Relaxed structures from a DFT study of interstitial O in amorphous In-Ga-Zn oxide (In:Ga:Zn = 10:1:1)

They can include metastable forms and reference structures, such as a clean host or a free molecule. Learned potentials proposed many of the starting structures, and made any amorphous part.

A periodic cell (Ga6In60O106Zn6, charge -2), relaxed in HSE06:
178
Lattice="13.3499 0 0 0 13.3499 0 0 0 13.3499" pbc="T T T"
O 7.328 3.745 0.133
O 3.585 3.537 0.162
O 11.673 11.189 0.259
In 10.34 12.88 0.265
O 9.626 5.921 0.403
Zn 0.574 0.507 0.631
In 7.551 1.611 0.649
O 0.341 4.088 0.683
O 6.194 9.822 0.757
O 0.802 9.139 0.938
In 4.019 1.498 0.954
In 12.144 2.705 1.041
In 2.167 5.076 1.001
O 4.008 12.615 1.108
O 1.42 12.196 1.2
In 12.715 7.548 1.297
Zn 13.319 10.925 1.442
O 5.627 5.483 1.457
In 10.322 9.672 1.488
O 3.87 7.929 1.662
O 8.642 10.673 1.657
In 5.739 11.709 1.768
O 7.209 13.221 1.856
O 5.44 2.43 2.244
Ga 9.668 6.319 2.187
O 13.206 1.364 2.302
O 1.096 6.687 2.301
O 9.093 8.05 2.257
O 10.221 13.204 2.276
In 6.914 4.239 2.396
O 10.95 3.438 2.532
In 7.299 9.074 2.483
In 2.09 8.659 2.559
O 11.899 9.094 2.622
O 2.876 1.54 2.731
O 7.98 2.404 2.652
O 11.48 6.365 2.695
O 3.161 4.94 2.875
In 4.707 6.538 3.025
In 2.857 12.477 3.021
O 12.835 11.823 3.179
In 8.682 12.093 3.174
O 8.568 5.322 3.283
O 3.042 10.363 3.446
In 11.866 0.24 3.505
O 6.762 10.812 3.472
In 6.441 1.047 3.567
O 6.451 7.527 3.568
O 4.962 12.799 3.602
In 4.063 3.179 3.687
O 0.654 3.913 3.708
In 12.109 4.642 3.838
In 9.588 2.698 3.91
In 1.229 1.939 3.963
O 5.604 4.669 4.123
Zn 12.377 7.672 4.142
In 1.694 5.774 4.185
O 3.177 7.597 4.245
O 0.558 8.989 4.35
In 12.044 10.411 4.388
O 9.976 10.924 4.431
O 10.369 0.967 4.796
O 7.711 13.124 4.779
In 7.906 6.714 4.863
O 2.158 13.252 4.873
Ga 3.423 9.298 4.963
O 13.041 1.125 5.141
O 5.401 2.033 5.102
O 13.049 6.105 5.075
In 5.982 11.773 5.212
O 2.792 2.604 5.348
O 11.012 3.676 5.338
O 8.209 3.13 5.445
O 7.955 8.663 5.618
O 11.677 8.689 5.715
O 9.802 6.323 5.815
O 4.898 10.038 5.808
In 6.293 3.752 5.912
Zn 3.896 0.971 5.97
O 2.186 5.376 6.128
In 9.131 10.319 6.227
O 12.842 11.23 6.251
In 0.709 12.907 6.308
In 9.145 0.376 6.356
O 7.15 5.601 6.499
In 0.414 9.23 6.49
O 2.438 9.693 6.479
In 9.428 4.332 6.587
O 4.695 12.691 6.575
In 11.895 2.153 6.658
Ga 10.673 7.587 6.801
In 6.365 8.941 6.915
O 7.169 10.953 6.954
In 2.891 3.711 7.12
In 0.318 5.656 7.064
O 4.721 7.667 7.138
O 10.034 11.961 7.234
In 3.629 11.121 7.44
O 9.951 2.092 7.476
O 13.142 3.657 7.485
O 4.922 4.199 7.506
O 7.634 0.442 7.689
O 12.8 0.525 7.728
O 1.037 7.552 7.68
O 9.908 9.007 7.722
O 11.873 6.703 7.944
O 3.735 1.838 7.985
In 5.716 6.08 8.037
O 1.947 12.316 8.043
In 11.678 11.399 8.332
In 2.978 7.891 8.409
O 9.422 4.902 8.504
O 13.124 9.806 8.504
In 6.721 12.25 8.662
O 2.06 4.653 8.786
O 7.143 8.243 8.763
O 7.138 3.092 8.855
In 8.553 1.551 9.223
O 2.979 9.842 9.198
O 4.715 11.913 9.169
In 3.126 0.223 9.298
In 5.143 2.86 9.278
Ga 13.2 0.645 9.538
In 0.442 3.502 9.503
In 8.938 9.24 9.53
In 10.828 5.829 9.606
O 4.277 6.77 9.615
In 13.062 7.935 9.55
Ga 8.147 4.445 9.767
O 6.735 5.583 9.8
In 1.172 10.899 9.826
O 1.515 1.476 9.884
O 12.891 12.24 9.927
O 7.806 10.982 9.969
O 12.329 2.135 10.147
O 10.583 10.617 10.105
O 10.069 0.428 10.152
O 12.615 5.159 10.231
O 7.046 0.37 10.277
O 1.572 7.337 10.319
O 11.046 7.784 10.418
In 6.385 7.48 10.61
Zn 9.275 12.151 10.614
O 4.345 1.268 10.659
In 2.833 5.596 10.651
O 9.012 3.071 10.797
O 4.342 3.986 10.924
In 4.174 10.627 10.88
O 2.542 12.038 11.043
O 9.259 5.644 11.077
O 0.187 9.53 11.197
O 1.43 4.019 11.357
O 5.671 9.273 11.38
Ga 5.743 0.288 11.52
In 10.807 1.831 11.504
O 8.289 8.574 11.468
In 2.811 2.514 11.681
In 11.649 10.094 11.805
O 5.56 11.89 12.044
In 13.022 4.889 12.243
In 9.774 7.335 12.197
In 7.248 10.523 12.159
In 1.517 8.168 12.339
O 5.698 6.685 12.378
O 3.152 9.463 12.396
O 9.027 11.655 12.468
O 11.251 3.646 12.657
In 9.189 4.187 12.658
O 2.711 6.31 12.728
O 13.172 6.856 12.788
In 5.296 4.713 12.905
O 2.295 1.032 13.041
O 5.752 1.328 13.019
Zn 2.657 12.313 12.996
O 12.093 0.901 13.144
O 9.392 1.387 13.12
In 4.731 8.352 13.221
O 11.032 8.598 13.211
